Relaxed structures from a DFT study of Ru on Si's site in SiC (P63mc)

They can include metastable forms and reference structures, such as a clean host or a free molecule. Learned potentials proposed many of the starting structures, and made any amorphous part.

A periodic cell (C200RuSi199, charge +1, net moment 1 μB), relaxed in r2SCAN:
400
Lattice="15.3893 0 0 -7.6947 13.3275 0 0 0 20.1545" pbc="T T T"
Si 9.233 0.003 -0.002
Si 12.311 0.003 -0.002
Si 7.696 2.665 -0.002
Si 10.772 2.666 -0.002
Si 13.848 2.665 -0.002
C 0.001 -0.001 1.887
C 6.154 -0.001 1.887
C 9.233 0.003 1.889
C 12.311 0.003 1.889
C 1.535 2.65 1.887
C 4.621 2.65 1.887
C 7.695 2.665 1.889
C 10.772 2.667 1.889
C 13.849 2.665 1.889
C 3.078 5.244 1.877
C -0.005 5.33 1.889
C 6.161 5.33 1.889
C 9.235 5.331 1.888
C 12.31 5.331 1.888
C -4.617 7.999 1.886
C -1.545 8.001 1.884
C 1.481 8.046 1.852
C 4.675 8.046 1.852
C 7.701 8.001 1.884
C -6.155 10.662 1.888
C -3.079 10.662 1.888
C -0.009 10.673 1.886
C 3.078 10.671 1.891
C 6.164 10.673 1.886
C -4.617 13.325 1.888
Si -0.008 1.77 2.522
Si 3.078 1.768 2.523
Si 6.163 1.77 2.522
Si 9.235 1.779 2.521
Si 12.309 1.779 2.521
Si -1.549 4.438 2.522
Si 1.505 4.414 2.531
Si 4.651 4.414 2.531
Si 7.704 4.438 2.522
Si 10.772 4.442 2.52
Si -3.084 7.106 2.521
Si -0.03 7.095 2.529
Ru 3.078 7.104 2.506
Si 6.186 7.095 2.529
Si 9.24 7.106 2.521
Si -4.617 9.775 2.52
Si -1.544 9.778 2.522
Si 1.532 9.815 2.536
Si 4.623 9.815 2.536
Si 7.699 9.778 2.522
Si -6.155 12.438 2.52
Si -3.079 12.438 2.52
Si -0.002 12.448 2.522
Si 6.157 12.448 2.522
Si 3.078 12.451 2.523
C -0.003 1.774 4.416
C 3.078 1.775 4.417
C 6.158 1.774 4.416
C 9.234 1.777 4.416
C 12.31 1.777 4.416
C -1.541 4.442 4.416
C 1.533 4.434 4.419
C 4.622 4.434 4.419
C 7.696 4.442 4.416
C 10.772 4.442 4.415
C -3.08 7.108 4.415
C -0.007 7.107 4.416
C 6.162 7.107 4.416
C 9.235 7.108 4.415
C -4.617 9.774 4.415
C -1.54 9.774 4.416
C 1.536 9.775 4.422
C 4.619 9.775 4.422
C 7.695 9.774 4.416
C -6.156 12.439 4.415
C -3.078 12.439 4.415
C 0 12.44 4.416
C 3.078 12.439 4.417
C 6.155 12.44 4.416
C 3.078 7.105 4.487
Si 9.233 0.002 5.042
Si 12.311 0.002 5.042
Si 1.536 2.654 5.044
Si 4.619 2.654 5.044
Si 7.696 2.664 5.042
Si 10.772 2.666 5.041
Si 13.848 2.664 5.042
Si -0.007 5.327 5.047
Si 6.162 5.327 5.047
Si 9.235 5.331 5.042
Si 12.309 5.331 5.042
Si -4.617 7.998 5.041
Si -1.548 8 5.043
Si 7.703 8 5.043
Si -6.154 10.663 5.041
Si -3.08 10.663 5.041
Si -0.006 10.667 5.046
Si 3.078 10.667 5.049
Si 6.161 10.667 5.046
Si -7.695 13.326 5.042
Si -4.617 13.324 5.041
Si -1.54 13.326 5.042
Si 3.078 5.293 5.055
Si 1.51 8.004 5.055
Si 4.645 8.004 5.055
C 0 0 6.929
C 3.078 -0.001 6.929
C 6.155 0 6.929
C 9.233 0 6.929
C 12.311 0 6.929
C -1.54 2.665 6.929
C 1.538 2.664 6.93
C 4.617 2.664 6.93
C 7.695 2.665 6.929
C 10.772 2.666 6.928
C -3.078 5.331 6.928
C -0.001 5.331 6.93
C 3.078 5.33 6.934
C 6.156 5.331 6.93
C 9.234 5.331 6.928
C -4.617 7.997 6.928
C -1.54 7.997 6.929
C 1.535 7.998 6.936
C 4.62 7.998 6.936
C 7.695 7.997 6.929
C -6.156 10.662 6.929
C -3.078 10.662 6.929
C -0.002 10.663 6.931
C 3.078 10.663 6.931
C 6.157 10.663 6.931
Si 1.539 0.886 7.562
Si 4.617 0.886 7.562
Si 7.694 0.888 7.561
Si 10.772 0.889 7.561
Si 13.85 0.888 7.561
Si 3.078 3.546 7.565
Si -0.002 3.552 7.562
Si 6.157 3.552 7.562
Si 9.234 3.554 7.561
Si 12.311 3.554 7.561
Si -1.542 6.22 7.562
Si 1.535 6.219 7.564
Si 4.62 6.219 7.564
Si 7.697 6.22 7.562
Si 10.772 6.22 7.561
Si -3.08 8.886 7.561
Si -0.006 8.889 7.566
Si 3.078 8.888 7.564
Si 6.162 8.889 7.566
Si 9.235 8.886 7.561
Si -4.617 11.55 7.561
Si -1.541 11.552 7.562
Si 1.537 11.553 7.563
Si 4.618 11.553 7.563
Si 7.696 11.552 7.562
C 1.539 0.888 9.455
C 4.616 0.888 9.455
C 7.694 0.889 9.455
C 10.772 0.889 9.455
C 13.85 0.889 9.455
C 0 3.554 9.455
C 3.078 3.553 9.456
C 6.156 3.554 9.455
C 9.233 3.554 9.454
C 12.311 3.554 9.454
C -1.539 6.22 9.455
C 1.538 6.219 9.455
C 4.617 6.219 9.455
C 7.695 6.22 9.455
C 10.772 6.22 9.454
C -3.078 8.885 9.455
C -0.002 8.886 9.457
C 3.078 8.885 9.455
C 6.157 8.886 9.457
C 9.234 8.885 9.455
C -4.617 11.551 9.455
C -1.54 11.551 9.455
C 1.538 11.551 9.455
C 4.617 11.551 9.455
C 7.695 11.551 9.455
Si 0 0 10.079
Si 3.078 0 10.079
Si 6.156 0 10.079
Si 9.233 0.001 10.078
Si 12.311 0.001 10.078
Si -1.54 2.665 10.078
Si 1.538 2.665 10.079
Si 4.617 2.665 10.079
Si 7.695 2.665 10.078
Si 10.772 2.666 10.078
Si -3.079 5.331 10.078
Si -0.001 5.331 10.079
Si 3.078 5.331 10.079
Si 6.156 5.331 10.079
Si 9.234 5.331 10.078
Si -4.617 7.996 10.078
Si -1.541 7.997 10.079
Si 1.538 7.997 10.079
Si 4.617 7.997 10.079
Si 7.696 7.997 10.079
Si -6.156 10.662 10.079
Si -3.079 10.662 10.079
Si -0.001 10.663 10.079
Si 3.078 10.663 10.079
Si 6.156 10.663 10.079
C 0 0 11.967
C 3.078 0 11.967
C 6.155 0 11.967
C 9.233 0.001 11.966
C 12.311 0.001 11.966
C -1.539 2.666 11.966
C 1.539 2.666 11.967
C 4.617 2.666 11.967
C 7.694 2.666 11.966
C 10.772 2.666 11.967
C -3.078 5.331 11.966
C -0.001 5.331 11.966
C 3.078 5.331 11.966
C 6.156 5.331 11.966
C 9.233 5.331 11.966
C -4.617 7.997 11.966
C -1.54 7.997 11.967
C 1.538 7.997 11.966
C 4.617 7.997 11.966
C 7.695 7.997 11.967
C -6.156 10.662 11.967
C -3.078 10.662 11.967
C 0 10.663 11.967
C 3.078 10.662 11.966
C 6.156 10.663 11.967
Si -0.001 1.777 12.596
Si 3.078 1.777 12.596
Si 6.156 1.777 12.596
Si 9.234 1.777 12.597
Si 12.311 1.777 12.597
Si -1.54 4.442 12.596
Si 1.538 4.442 12.595
Si 4.617 4.442 12.595
Si 7.695 4.442 12.596
Si 10.772 4.442 12.596
Si -3.079 7.108 12.596
Si -0.001 7.108 12.595
Si 3.078 7.108 12.595
Si 6.156 7.108 12.595
Si 9.234 7.108 12.596
Si -4.617 9.774 12.596
Si -1.54 9.774 12.596
Si 1.538 9.774 12.595
Si 4.617 9.774 12.595
Si 7.695 9.774 12.596
Si -6.156 12.439 12.596
Si -3.078 12.439 12.596
Si 0 12.44 12.596
Si 3.078 12.44 12.596
Si 6.155 12.44 12.596
C 0 1.777 14.492
C 3.078 1.777 14.492
C 6.156 1.777 14.492
C 9.233 1.778 14.492
C 12.311 1.778 14.492
C -1.54 4.442 14.492
C 1.538 4.442 14.491
C 4.617 4.442 14.491
C 7.695 4.442 14.492
C 10.772 4.443 14.492
C -3.079 7.108 14.491
C -0.001 7.108 14.491
C 3.078 7.108 14.491
C 6.156 7.108 14.491
C 9.234 7.108 14.491
C -4.617 9.774 14.492
C -1.539 9.774 14.492
C 1.539 9.774 14.491
C 4.617 9.774 14.491
C 7.695 9.774 14.492
C -6.156 12.439 14.492
C -3.078 12.439 14.492
C 0 12.44 14.491
C 3.078 12.44 14.492
C 6.155 12.44 14.491
Si 0 0 15.113
Si 3.078 0 15.113
Si 6.155 0 15.113
Si 9.233 0.001 15.114
Si 12.311 0.001 15.114
Si -1.54 2.666 15.114
Si 1.538 2.665 15.112
Si 4.617 2.665 15.112
Si 7.695 2.666 15.114
Si 10.772 2.666 15.114
Si -3.079 5.331 15.113
Si -0.002 5.331 15.111
Si 3.078 5.331 15.109
Si 6.157 5.331 15.111
Si 9.234 5.331 15.113
Si -4.617 7.997 15.113
Si -1.541 7.997 15.111
Si 1.538 7.997 15.109
Si 4.617 7.997 15.109
Si 7.696 7.997 15.111
Si -6.156 10.662 15.113
Si -3.078 10.662 15.113
Si -0.001 10.664 15.111
Si 3.078 10.664 15.11
Si 6.156 10.664 15.111
C 0 0.001 17.004
C 3.078 0 17.004
C 6.156 0.001 17.004
C 9.233 0.001 17.004
C 12.311 0.001 17.004
C -1.539 2.666 17.005
C 1.538 2.665 17.004
C 4.617 2.665 17.004
C 7.695 2.666 17.005
C 10.772 2.666 17.005
C -3.078 5.331 17.004
C -0.002 5.33 17.002
C 3.078 5.33 17.002
C 6.157 5.33 17.002
C 9.234 5.331 17.004
C -4.617 7.997 17.003
C -1.541 7.996 17.001
C 1.537 7.997 17.001
C 4.618 7.997 17.001
C 7.696 7.996 17.001
C -6.156 10.663 17.003
C -3.078 10.663 17.003
C -0.001 10.665 17.001
C 3.078 10.665 17.001
C 6.156 10.665 17.001
Si 1.539 0.887 17.632
Si 4.616 0.887 17.632
Si 7.694 0.889 17.633
Si 10.772 0.89 17.634
Si 13.85 0.889 17.633
Si -0.001 3.553 17.632
Si 3.078 3.551 17.625
Si 6.157 3.553 17.632
Si 9.234 3.554 17.633
Si 12.311 3.554 17.633
Si -1.541 6.22 17.631
Si 1.536 6.218 17.621
Si 4.619 6.218 17.621
Si 7.696 6.22 17.631
Si 10.772 6.22 17.632
Si -3.079 8.886 17.631
Si -0.005 8.889 17.621
Si 3.078 8.889 17.62
Si 6.16 8.889 17.621
Si 9.235 8.886 17.631
Si -4.617 11.551 17.632
Si -1.541 11.552 17.631
Si 1.538 11.552 17.631
Si 4.617 11.553 17.631
Si 7.696 11.552 17.631
C 1.539 0.887 19.529
C 4.616 0.887 19.529
C 7.694 0.889 19.531
C 10.772 0.889 19.531
C 13.85 0.889 19.531
C 3.078 3.546 19.528
C 0 3.554 19.531
C 6.155 3.554 19.531
C 9.233 3.555 19.531
C 12.311 3.555 19.531
C -1.539 6.22 19.53
C 1.537 6.217 19.524
C 4.618 6.217 19.525
C 7.694 6.22 19.53
C 10.772 6.22 19.53
C -3.079 8.886 19.529
C -0.009 8.892 19.519
C 3.078 8.889 19.52
C 6.164 8.892 19.519
C 9.234 8.886 19.529
C -4.617 11.55 19.53
C -1.54 11.552 19.529
C 1.539 11.551 19.53
C 4.616 11.551 19.53
C 7.696 11.552 19.529
Si -0.005 5.328 20.149
Si 3.078 5.326 20.115
Si 6.16 5.328 20.149
Si -1.544 7.997 20.147
Si 1.531 8.001 20.105
Si 4.625 8.001 20.105
Si 7.699 7.997 20.147
Si -0.002 10.668 20.148
Si 6.157 10.668 20.148
Si -0.001 0 20.151
Si 6.156 0 20.151
Si 1.534 2.66 20.15
Si 4.621 2.66 20.15
Si 9.235 5.331 20.152
Si 12.31 5.331 20.152
Si -4.617 7.997 20.15
Si -6.155 10.663 20.152
Si -3.079 10.663 20.152
Si 3.078 10.668 20.15
Si -4.617 13.326 20.152

A periodic cell (C200RuSi199), relaxed in r2SCAN:
400
Lattice="15.3893 0 0 -7.6947 13.3275 0 0 0 20.1545" pbc="T T T"
Si 6.156 0 -0.002
Si 9.233 0 -0.002
Si 7.694 2.666 -0.002
Si 6.156 5.332 -0.001
Si 9.233 5.332 -0.001
Si -4.617 7.997 -0.001
Si 4.617 7.997 -0.001
Si 7.694 7.997 0
Si -6.156 10.662 -0.001
Si -3.079 10.662 -0.002
Si 0 10.662 -0.002
Si 3.078 10.662 -0.002
Si 6.156 10.662 -0.001
C 6.156 0 1.887
C 9.233 0 1.887
C 1.54 2.665 1.885
C 4.619 2.667 1.885
C 7.694 2.666 1.887
C 10.77 2.667 1.885
C 13.849 2.665 1.885
C -3.08 5.332 1.886
C 0 5.333 1.885
C 3.079 5.332 1.886
C 6.156 5.331 1.889
C 9.233 5.331 1.889
C -4.617 7.997 1.889
C -1.541 7.998 1.885
C 1.541 7.998 1.885
C 4.617 7.997 1.889
C 7.694 7.997 1.889
C -6.156 10.662 1.889
C -3.078 10.662 1.887
C 0 10.663 1.887
C 3.078 10.662 1.887
C 6.155 10.662 1.889
C -7.695 13.326 1.886
C -4.617 13.325 1.885
C 4.616 13.325 1.885
Si 0 1.775 2.513
Si 3.082 1.775 2.51
Si 6.156 1.777 2.517
Si 9.232 1.777 2.517
Si 12.307 1.775 2.51
Si -1.541 4.444 2.513
Si 1.541 4.444 2.513
Si 4.617 4.443 2.518
Si 7.694 4.443 2.519
Si 10.772 4.443 2.518
Si -3.078 7.109 2.518
Si 0 7.113 2.51
Si 3.078 7.109 2.518
Si 6.156 7.108 2.519
Si 9.233 7.108 2.519
Si -4.617 9.774 2.519
Si -1.539 9.775 2.517
Si 1.539 9.775 2.517
Si 4.616 9.774 2.519
Si 7.694 9.774 2.519
Si -6.156 12.439 2.518
Si -3.077 12.439 2.517
Si 0 12.439 2.518
Si 3.077 12.439 2.517
Si 6.155 12.439 2.518
C 0 1.775 4.408
C 3.089 1.771 4.401
C 6.157 1.776 4.412
C 9.231 1.776 4.412
C 12.3 1.771 4.401
C -1.541 4.444 4.408
C 1.54 4.444 4.408
C 4.616 4.443 4.415
C 7.694 4.443 4.415
C 10.772 4.443 4.415
C -3.078 7.108 4.415
C 0 7.121 4.401
C 3.077 7.108 4.415
C 6.155 7.108 4.415
C 9.233 7.108 4.415
C -4.617 9.774 4.415
C -1.539 9.776 4.412
C 1.539 9.776 4.412
C 4.616 9.774 4.415
C 7.694 9.774 4.415
C -6.156 12.439 4.415
C -3.076 12.438 4.412
C 0 12.439 4.413
C 3.076 12.438 4.412
C 6.155 12.439 4.415
Si 0 0.001 5.039
Si 6.156 0 5.037
Si 9.233 0 5.037
Si 1.548 2.66 5.012
Si 4.62 2.665 5.035
Si 7.694 2.665 5.037
Si 10.768 2.665 5.035
Si 13.84 2.66 5.012
Si -3.078 5.331 5.039
Si 0 5.342 5.012
Si 3.077 5.331 5.039
Si 6.156 5.331 5.039
Si 9.233 5.331 5.039
Si -4.617 7.997 5.039
Si -1.54 8.001 5.035
Si 1.54 8.001 5.035
Si 4.617 7.997 5.039
Si 7.694 7.997 5.039
Si -6.156 10.662 5.039
Si -3.078 10.663 5.037
Si 0 10.663 5.037
Si 3.077 10.663 5.037
Si 6.155 10.662 5.039
Si -4.614 13.325 5.035
Si 4.614 13.325 5.035
C 6.157 -0.001 6.926
C 9.231 -0.001 6.926
C 1.619 2.619 6.893
C 13.77 2.619 6.893
C 4.633 2.663 6.925
C 7.694 2.665 6.926
C 10.755 2.663 6.925
C 3.082 5.334 6.93
C 6.157 5.332 6.928
C 9.232 5.332 6.928
C 12.307 5.334 6.93
C 0 5.424 6.893
C -4.619 7.998 6.928
C -1.545 8.013 6.925
C 1.544 8.013 6.925
C 4.618 7.998 6.928
C 7.694 7.997 6.928
C -6.156 10.66 6.928
C -3.077 10.663 6.926
C 0 10.665 6.926
C 3.077 10.663 6.926
C 6.155 10.66 6.928
C -4.606 13.315 6.925
C 4.605 13.315 6.925
C 7.694 13.323 6.93
Si 1.548 0.865 7.564
Si 4.621 0.886 7.559
Si 7.694 0.888 7.557
Si 10.768 0.886 7.559
Si 13.841 0.865 7.564
Ru 0 3.554 7.557
Si 3.102 3.558 7.564
Si 6.162 3.555 7.559
Si 9.227 3.555 7.559
Si 12.286 3.558 7.564
Si -1.555 6.239 7.564
Si 1.554 6.239 7.564
Si 4.62 6.222 7.559
Si 7.694 6.221 7.559
Si 10.769 6.222 7.559
Si -3.082 8.891 7.559
Si 0 8.89 7.559
Si 3.082 8.891 7.559
Si 6.156 8.885 7.559
Si 9.232 8.885 7.559
Si -4.615 11.545 7.559
Si 4.614 11.545 7.559
Si 7.694 11.547 7.559
Si -1.539 11.551 7.557
Si 1.538 11.551 7.557
C 1.542 0.885 9.457
C 4.618 0.888 9.454
C 7.694 0.889 9.454
C 10.771 0.888 9.454
C 13.847 0.885 9.457
C 3.082 3.553 9.457
C 6.157 3.555 9.455
C 9.232 3.555 9.455
C 12.306 3.553 9.457
C -1.541 6.224 9.457
C 1.54 6.224 9.457
C 4.617 6.22 9.455
C 7.694 6.22 9.455
C 10.772 6.22 9.455
C -3.079 8.886 9.455
C 0 8.887 9.454
C 3.079 8.886 9.455
C 6.156 8.885 9.455
C 9.233 8.885 9.455
C -4.617 11.549 9.455
C 4.616 11.549 9.455
C -1.539 11.551 9.454
C 1.539 11.551 9.454
C 7.694 11.55 9.455
C 0 3.554 9.567
Si 0 0 10.08
Si 6.156 0 10.077
Si 9.233 0 10.077
Si 1.548 2.66 10.093
Si 4.619 2.665 10.079
Si 7.694 2.665 10.078
Si 10.769 2.665 10.079
Si 13.841 2.66 10.093
Si -3.078 5.331 10.08
Si 0 5.342 10.093
Si 3.078 5.331 10.08
Si 6.156 5.331 10.078
Si 9.233 5.331 10.078
Si -4.617 7.997 10.078
Si -1.54 8 10.079
Si 1.539 8 10.079
Si 4.617 7.997 10.078
Si 7.694 7.997 10.078
Si -6.156 10.662 10.078
Si -3.078 10.662 10.078
Si 0 10.663 10.077
Si 3.077 10.662 10.078
Si 6.155 10.662 10.078
Si -4.615 13.326 10.079
Si 4.614 13.326 10.079
C 0 0 11.968
C 3.079 -0.001 11.969
C 6.156 0 11.967
C 9.233 0 11.967
C 12.309 -0.001 11.969
C 1.546 2.662 11.983
C 4.618 2.665 11.969
C 7.694 2.665 11.967
C 10.77 2.665 11.969
C 13.843 2.662 11.983
C -3.078 5.331 11.968
C 0 5.34 11.983
C 3.078 5.331 11.968
C 6.156 5.331 11.967
C 9.233 5.331 11.967
C -4.617 7.997 11.967
C -1.539 7.999 11.969
C 1.539 7.999 11.969
C 4.617 7.997 11.967
C 7.694 7.997 11.967
C -6.156 10.662 11.967
C -3.078 10.662 11.967
C 0 10.663 11.967
C 3.077 10.662 11.967
C 6.155 10.662 11.967
Si 0 1.777 12.601
Si 3.082 1.775 12.605
Si 6.156 1.777 12.598
Si 9.232 1.777 12.598
Si 12.307 1.775 12.605
Si -1.54 4.443 12.601
Si 1.539 4.443 12.601
Si 4.617 4.442 12.598
Si 7.694 4.443 12.597
Si 10.772 4.442 12.598
Si -3.078 7.109 12.598
Si 0 7.113 12.605
Si 3.077 7.109 12.598
Si 6.155 7.108 12.597
Si 9.233 7.108 12.597
Si -4.617 9.774 12.597
Si -1.539 9.775 12.598
Si 1.539 9.775 12.598
Si 4.616 9.774 12.597
Si 7.694 9.774 12.597
Si -6.155 12.439 12.598
Si -3.077 12.439 12.598
Si 0 12.439 12.597
Si 3.077 12.439 12.598
Si 6.155 12.439 12.598
C 0 1.777 14.496
C 3.08 1.776 14.498
C 6.156 1.777 14.494
C 9.233 1.777 14.494
C 12.308 1.776 14.498
C -1.54 4.443 14.496
C 1.539 4.443 14.496
C 4.617 4.443 14.494
C 7.694 4.443 14.493
C 10.772 4.442 14.494
C -3.078 7.109 14.494
C 0 7.111 14.498
C 3.077 7.109 14.494
C 6.155 7.108 14.493
C 9.233 7.108 14.493
C -4.617 9.774 14.493
C -1.539 9.774 14.494
C 1.539 9.774 14.493
C 4.616 9.774 14.493
C 7.694 9.774 14.493
C -6.156 12.439 14.494
C -3.078 12.439 14.494
C 0 12.439 14.493
C 3.077 12.439 14.494
C 6.155 12.439 14.494
Si 0 0 15.117
Si 3.078 -0.001 15.118
Si 6.156 0 15.116
Si 9.233 0 15.116
Si 12.31 -0.001 15.118
Si -1.54 2.665 15.117
Si 1.539 2.665 15.117
Si 4.618 2.666 15.118
Si 7.694 2.666 15.116
Si 10.771 2.666 15.118
Si -3.078 5.331 15.117
Si 0 5.332 15.117
Si 3.078 5.331 15.117
Si 6.156 5.331 15.116
Si 9.233 5.331 15.116
Si -4.617 7.997 15.116
Si -1.54 7.998 15.118
Si 1.539 7.998 15.118
Si 4.617 7.997 15.116
Si 7.694 7.997 15.116
Si -6.156 10.662 15.116
Si -3.078 10.662 15.116
Si 0 10.663 15.116
Si 3.077 10.662 15.116
Si 6.155 10.662 15.116
C 0 0 17.005
C 3.078 -0.001 17.006
C 6.156 0 17.005
C 9.233 0 17.005
C 12.311 -0.001 17.006
C -1.54 2.666 17.006
C 1.539 2.666 17.006
C 4.617 2.666 17.006
C 7.694 2.666 17.005
C 10.771 2.666 17.006
C -3.079 5.332 17.005
C 0 5.332 17.006
C 3.078 5.332 17.005
C 6.156 5.332 17.005
C 9.233 5.332 17.005
C -4.617 7.997 17.005
C -1.54 7.997 17.006
C 1.539 7.997 17.006
C 4.617 7.997 17.005
C 7.694 7.997 17.005
C -6.156 10.662 17.005
C -3.078 10.662 17.005
C 0 10.662 17.005
C 3.078 10.662 17.005
C 6.156 10.662 17.005
Si 1.539 0.888 17.635
Si 4.617 0.889 17.635
Si 7.694 0.889 17.635
Si 10.772 0.889 17.635
Si 13.85 0.888 17.635
Si 0 3.554 17.635
Si 3.078 3.554 17.635
Si 6.156 3.555 17.635
Si 9.233 3.555 17.635
Si 12.311 3.554 17.635
Si -1.54 6.22 17.635
Si 1.539 6.22 17.635
Si 4.617 6.22 17.635
Si 7.694 6.22 17.635
Si 10.772 6.22 17.635
Si -3.079 8.885 17.635
Si 0 8.886 17.635
Si 3.078 8.885 17.635
Si 6.156 8.885 17.635
Si 9.233 8.885 17.635
Si -4.617 11.55 17.635
Si -1.539 11.551 17.635
Si 1.539 11.551 17.635
Si 4.617 11.55 17.635
Si 7.694 11.55 17.635
C 1.539 0.888 19.53
C 4.617 0.889 19.53
C 7.694 0.889 19.53
C 10.772 0.889 19.53
C 13.85 0.888 19.53
C 0 3.554 19.53
C 3.078 3.555 19.53
C 6.156 3.555 19.53
C 9.233 3.555 19.53
C 12.311 3.555 19.53
C -1.54 6.22 19.53
C 1.539 6.22 19.53
C 4.617 6.22 19.53
C 7.694 6.22 19.531
C 10.771 6.22 19.53
C -3.079 8.885 19.53
C 0 8.885 19.53
C 3.079 8.885 19.53
C 6.156 8.885 19.531
C 9.233 8.885 19.531
C -4.617 11.55 19.53
C 4.617 11.55 19.53
C 7.694 11.55 19.53
C -1.539 11.551 19.53
C 1.539 11.551 19.53
Si 0 -0.001 20.152
Si 3.078 -0.001 20.151
Si 12.311 -0.001 20.151
Si -1.54 2.666 20.151
Si 1.539 2.666 20.151
Si 4.618 2.666 20.151
Si 10.771 2.666 20.151
Si -3.079 5.332 20.152
Si 0 5.332 20.151
Si 3.078 5.332 20.152
Si -1.54 7.997 20.151
Si 1.54 7.997 20.151
